Relaxed surfaces of Ti4AlGe7 (I-4m2)

Miller indices refer to the conventional cell with roughly a = 3.7 Å, c = 28.4 Å. A slab's termination, or an adsorbate's site, needn't be the most stable one. Unless it was free, the lattice is the bulk crystal's, which may come from another functional.

A (001) slab (1 Al, 7 Ge and 4 Ti atoms), relaxed in r2SCAN+rVV10 with the first 4 atoms held:
12
Lattice="3.6585 0 0 0 3.6585 0 0 0 26.7825" pbc="T T F"
Ge 1.829 0 11.869
Ti 0 1.829 12.305
Ge 0 0 14.419
Al 1.829 1.829 14.419
Ge 1.829 0 6.974
Ge 0 1.829 7.523
Ti 1.829 1.829 9.519
Ge 0 0 9.972
Ti 1.829 0 16.568
Ge 0 1.829 16.996
Ti 1.829 1.829 18.995
Ge 0 0 19.099

A (114) slab (10 Al, 70 Ge and 40 Ti atoms), relaxed in r2SCAN+rVV10:
120
Lattice="5.1739 0 0 0 30.1099 0 0 0 26.847" pbc="T T F"
Al 0.089 29.931 7.498
Ge 2.656 29.961 7.45
Ge 4.063 12.126 7.555
Ge 1.303 27.247 7.596
Ti 1.447 12.335 7.944
Ti 3.854 27.592 8.044
Ge 2.703 9.961 8.092
Ge 5.084 25.129 8.169
Ti 0.078 9.527 8.313
Ge 1.349 7.05 8.357
Ge 3.947 7.08 8.402
Ge 1.196 22.234 8.427
Ge 3.775 22.218 8.38
Ti 2.477 24.698 8.361
Ge 2.626 4.019 8.73
Ge 5.026 19.211 8.668
Ge 4.018 1.938 9.024
Ge 1.197 17.135 9.139
Ti 0.061 4.618 9.175
Ti 2.453 19.758 9.166
Ti 1.424 1.522 9.285
Ge 2.542 14.34 9.304
Ti 3.791 16.795 9.394
Al 5.116 14.197 9.457
Ge 5.159 29.148 9.907
Al 2.562 29.16 9.884
Ge 1.392 11.195 10.165
Ti 3.939 11.594 10.234
Ge 3.865 26.271 10.245
Ti 1.251 26.724 10.355
Ti 2.632 8.576 10.54
Ti 5.071 23.674 10.624
Ge 0.051 9.047 10.772
Ge 2.491 24.168 10.827
Ge 1.368 6.197 10.918
Ge 3.941 6.19 10.914
Ge 1.196 21.3 10.925
Ge 3.8 21.294 10.918
Ge 0.015 3.105 11.23
Ge 2.481 18.226 11.258
Ti 5.123 18.871 11.436
Ti 2.639 3.799 11.486
Ti 1.242 15.765 11.603
Ti 3.941 0.669 11.716
Ge 3.824 16.087 11.796
Ge 1.37 1.064 11.852
Ge 0.003 13.318 11.99
Al 2.587 13.322 11.951
Al 0.007 28.285 12.347
Ge 2.594 28.28 12.367
Ge 3.936 10.431 12.566
Ti 1.339 10.829 12.7
Ge 1.247 25.49 12.678
Ti 3.83 25.896 12.819
Ti 0.065 7.68 12.952
Ti 2.509 22.731 12.982
Ge 2.65 8.266 13.148
Ge 5.099 23.331 13.21
Ge 1.361 5.305 13.423
Ge 3.957 5.305 13.423
Ge 1.187 20.36 13.423
Ge 3.772 20.36 13.423
Ge 5.099 17.389 13.637
Ge 2.65 2.344 13.699
Ti 0.065 2.929 13.895
Ti 2.509 17.988 13.865
Ti 3.83 14.823 14.028
Ti 1.339 29.891 14.147
Ge 1.247 15.23 14.169
Ge 3.936 0.178 14.281
Al 0.007 12.434 14.5
Ge 2.594 12.439 14.48
Ge 0.003 27.402 14.857
Al 2.587 27.397 14.896
Ge 1.37 9.546 14.995
Ti 3.941 9.941 15.131
Ge 3.824 24.633 15.051
Ti 1.242 24.954 15.243
Ti 2.639 6.811 15.361
Ti 5.123 21.848 15.411
Ge 0.015 7.505 15.617
Ge 2.481 22.493 15.589
Ge 1.368 4.413 15.929
Ge 3.941 4.419 15.933
Ge 1.196 19.419 15.922
Ge 3.8 19.426 15.929
Ge 2.491 16.552 16.02
Ge 0.051 1.563 16.075
Ti 5.071 17.046 16.223
Ti 2.632 2.034 16.307
Ti 1.251 13.996 16.492
Ge 3.865 14.449 16.602
Ti 3.939 29.125 16.613
Ge 1.392 29.524 16.682
Ge 5.159 11.572 16.94
Al 2.562 11.559 16.963
Al 5.116 26.522 17.39
Ti 3.791 23.925 17.453
Ge 2.542 26.38 17.543
Ti 1.424 9.087 17.562
Ti 0.061 5.992 17.672
Ti 2.453 20.962 17.681
Ge 1.197 23.584 17.708
Ge 4.018 8.672 17.823
Ge 2.626 6.591 18.117
Ge 5.026 21.508 18.179
Ge 3.947 3.529 18.445
Ge 1.196 18.485 18.42
Ti 0.078 1.082 18.534
Ge 1.349 3.56 18.49
Ti 2.477 16.021 18.486
Ge 3.775 18.502 18.467
Ge 5.084 15.591 18.678
Ge 2.703 0.649 18.755
Ti 3.854 13.128 18.803
Ti 1.447 28.385 18.903
Al 0.089 10.789 19.349
Ge 1.303 13.473 19.25
Ge 4.063 28.593 19.292
Ge 2.656 10.759 19.397

A (118) slab (10 Al, 70 Ge and 40 Ti atoms), relaxed in r2SCAN+rVV10:
120
Lattice="5.1739 0 0 0 35.0405 0 0 0 25.1377" pbc="T T F"
Ge 2.459 0.478 7.158
Al 5.105 0.186 7.458
Ge 1.262 2.976 7.612
Ge 5.088 5.148 7.714
Ge 3.978 20.63 7.725
Ge 2.618 22.772 7.675
Ti 3.857 2.679 7.83
Ti 1.422 20.393 7.895
Ge 1.255 8.065 8.244
Ge 3.835 8.051 8.176
Ti 2.507 5.466 8.321
Ge 1.268 25.638 8.28
Ge 3.861 25.659 8.327
Ti 0.01 23.071 8.404
Ge 5.149 10.958 8.731
Ge 1.325 13.116 8.732
Ti 2.542 10.46 8.807
Ti 5.133 28.043 8.897
Ge 2.573 28.524 8.85
Ge 3.928 30.706 8.888
Ge 2.746 15.952 9.107
Al 0.124 15.824 9.189
Ge 1.305 18.16 9.197
Al 2.716 33.498 9.192
Ti 3.889 13.369 9.275
Ge 0.138 33.445 9.31
Ti 1.319 30.924 9.39
Ti 3.88 18.529 9.555
Ti 1.352 1.008 9.74
Ge 3.913 1.268 9.927
Ge 2.547 3.473 9.985
Ge 0.089 20.897 9.99
Ti 2.694 21.62 10.238
Ti 0.011 4.025 10.286
Ge 1.258 6.519 10.408
Ge 3.861 6.511 10.395
Ge 1.311 24.078 10.486
Ge 3.871 24.078 10.464
Ti 5.114 8.909 10.694
Ti 2.563 26.444 10.852
Ge 3.894 11.532 11.045
Ge 2.528 9.357 11.068
Ge 5.14 26.883 11.119
Ti 1.273 11.966 11.247
Ge 1.317 29.069 11.169
Al 2.567 14.496 11.402
Ge 5.166 14.466 11.417
Ti 3.867 29.474 11.381
Ge 2.599 31.97 11.516
Al 5.17 31.969 11.541
Ti 1.295 16.977 11.62
Ti 3.876 34.434 11.702
Ge 2.488 19.445 11.764
Ge 3.892 17.301 11.85
Ge 1.285 34.71 11.939
Ge 0.006 1.982 12.044
Ti 2.574 2.517 12.417
Ti 5.1 20.012 12.379
Ge 1.24 4.94 12.569
Ge 3.822 4.94 12.569
Ge 1.237 22.461 12.569
Ge 3.828 22.461 12.569
Ti 2.574 7.364 12.72
Ti 5.1 24.909 12.758
Ge 0.006 7.899 13.094
Ge 1.285 10.211 13.198
Ge 3.892 27.62 13.287
Ti 3.876 10.487 13.436
Ge 2.488 25.476 13.374
Ti 1.295 27.944 13.517
Ge 2.599 12.951 13.622
Al 5.17 12.953 13.597
Al 2.567 30.425 13.735
Ge 5.166 30.456 13.721
Ti 3.867 15.447 13.757
Ti 1.273 32.956 13.891
Ge 1.317 15.853 13.969
Ge 5.14 18.039 14.019
Ge 2.528 0.524 14.07
Ge 3.894 33.389 14.092
Ti 2.563 18.477 14.286
Ti 5.114 0.971 14.443
Ge 1.258 3.362 14.73
Ge 3.861 3.369 14.743
Ge 1.311 20.844 14.652
Ge 3.871 20.843 14.674
Ti 0.011 5.856 14.852
Ti 2.694 23.302 14.9
Ge 0.089 24.025 15.147
Ge 2.547 6.408 15.152
Ge 3.913 8.613 15.21
Ti 1.352 8.873 15.398
Ti 3.88 26.392 15.583
Ti 1.319 13.997 15.747
Ge 0.138 11.476 15.827
Al 2.716 11.423 15.946
Ge 1.305 26.761 15.941
Al 0.124 29.098 15.949
Ti 3.889 31.552 15.863
Ge 2.746 28.97 16.031
Ge 3.928 14.216 16.25
Ti 5.133 16.879 16.241
Ge 2.573 16.397 16.288
Ti 2.542 34.461 16.33
Ge 1.325 31.805 16.406
Ge 5.149 33.963 16.407
Ti 0.01 21.851 16.733
Ti 2.507 4.415 16.817
Ge 3.861 19.262 16.81
Ge 1.255 1.816 16.894
Ge 1.268 19.283 16.858
Ge 3.835 1.83 16.962
Ti 1.422 24.528 17.243
Ti 3.857 7.201 17.307
Ge 5.088 4.733 17.424
Ge 3.978 24.291 17.413
Ge 1.262 6.904 17.526
Ge 2.618 22.149 17.463
Al 5.105 9.695 17.679
Ge 2.459 9.403 17.98
